Relaxed structures from a DFT study of SiH adsorbed on Rh(111)

They can include metastable forms and reference structures, such as a clean host or a free molecule. Learned potentials proposed many of the starting structures, and made any amorphous part.

A slab (HRh64Si), relaxed in rev-vdW-DF2 with the first 32 atoms held:
66
Lattice="10.7803 0 0 -5.3901 9.336 0 0 0 22.5" pbc="T T F"
Rh 0 1.556 6
Rh 2.695 1.556 6
Rh 5.39 1.556 6
Rh 8.085 1.556 6
Rh -1.347 3.89 6
Rh 1.347 3.89 6
Rh 4.043 3.89 6
Rh 6.738 3.89 6
Rh -2.695 6.224 6
Rh 0 6.224 6
Rh 2.695 6.224 6
Rh 5.39 6.224 6
Rh -4.043 8.558 6
Rh -1.348 8.558 6
Rh 1.348 8.558 6
Rh 4.043 8.558 6
Rh 1.347 0.778 8.2
Rh 4.043 0.778 8.2
Rh 6.738 0.778 8.2
Rh 9.433 0.778 8.2
Rh 0 3.112 8.2
Rh 2.695 3.112 8.2
Rh 5.39 3.112 8.2
Rh 8.085 3.112 8.2
Rh -1.347 5.446 8.2
Rh 1.347 5.446 8.2
Rh 4.043 5.446 8.2
Rh 6.738 5.446 8.2
Rh -2.695 7.78 8.2
Rh 0 7.78 8.2
Rh 2.695 7.78 8.2
Rh 5.39 7.78 8.2
Rh -0.005 0.009 10.37
Rh 2.691 0.003 10.371
Rh 5.386 0.001 10.365
Rh 8.079 0.004 10.369
Rh -1.343 2.341 10.37
Rh 1.336 2.34 10.365
Rh 4.036 2.338 10.365
Rh 6.735 2.338 10.365
Rh -2.692 4.676 10.366
Rh -0.006 4.672 10.383
Rh 2.684 4.676 10.365
Rh 5.386 4.671 10.371
Rh -4.041 7.002 10.37
Rh -1.352 6.996 10.366
Rh 1.344 6.995 10.37
Rh 4.033 7.002 10.37
Rh -0.007 1.543 12.538
Rh 2.691 1.552 12.537
Rh 5.384 1.56 12.527
Rh 8.072 1.555 12.537
Rh 4.044 3.896 12.537
Rh 6.723 3.892 12.536
Rh -2.724 6.241 12.537
Rh 2.703 6.237 12.538
Rh 5.379 6.228 12.534
Rh -4.051 8.566 12.534
Rh -1.356 8.571 12.536
Rh 1.342 8.571 12.537
Rh 4.038 8.561 12.531
Rh -1.423 3.859 12.597
Rh 1.413 3.853 12.594
Rh -0.011 6.305 12.596
Si 0.001 4.669 14.217
H 0.004 4.672 15.718

A slab (HRh64Si), relaxed in rev-vdW-DF2 with the first 32 atoms held:
66
Lattice="10.7803 0 0 -5.3901 9.336 0 0 0 22.5" pbc="T T F"
Rh 0 1.556 6
Rh 2.695 1.556 6
Rh 5.39 1.556 6
Rh 8.085 1.556 6
Rh -1.347 3.89 6
Rh 1.347 3.89 6
Rh 4.043 3.89 6
Rh 6.738 3.89 6
Rh -2.695 6.224 6
Rh 0 6.224 6
Rh 2.695 6.224 6
Rh 5.39 6.224 6
Rh -4.043 8.558 6
Rh -1.348 8.558 6
Rh 1.348 8.558 6
Rh 4.043 8.558 6
Rh 1.347 0.778 8.2
Rh 4.043 0.778 8.2
Rh 6.738 0.778 8.2
Rh 9.433 0.778 8.2
Rh 0 3.112 8.2
Rh 2.695 3.112 8.2
Rh 5.39 3.112 8.2
Rh 8.085 3.112 8.2
Rh -1.347 5.446 8.2
Rh 1.347 5.446 8.2
Rh 4.043 5.446 8.2
Rh 6.738 5.446 8.2
Rh -2.695 7.78 8.2
Rh 0 7.78 8.2
Rh 2.695 7.78 8.2
Rh 5.39 7.78 8.2
Rh 6.727 2.34 10.35
Rh 2.685 0.003 10.369
Rh 5.393 0.001 10.369
Rh 8.09 0.008 10.383
Rh 10.768 0.007 10.379
Rh 1.348 2.34 10.353
Rh 4.039 2.337 10.371
Rh 9.429 2.326 10.383
Rh -0.007 4.665 10.37
Rh 2.692 4.67 10.37
Rh 5.386 4.67 10.371
Rh 8.086 4.665 10.369
Rh -1.353 7.005 10.363
Rh 1.346 7.01 10.37
Rh 4.038 6.999 10.353
Rh 6.73 7.009 10.369
Rh 2.689 1.562 12.532
Rh 5.381 1.56 12.531
Rh 1.342 3.894 12.531
Rh 4.035 3.894 12.536
Rh 6.73 3.896 12.531
Rh -2.701 6.227 12.531
Rh -0.006 6.228 12.532
Rh 2.689 6.227 12.531
Rh 5.382 6.227 12.532
Rh -1.353 8.562 12.53
Rh 0.038 1.58 12.605
Rh 8.028 1.589 12.61
Rh -1.357 3.918 12.552
Rh 4.041 8.512 12.607
Rh -4.029 8.55 12.55
Rh 1.319 8.552 12.551
Si 9.42 0.788 14.26
H 9.414 0.8 15.76
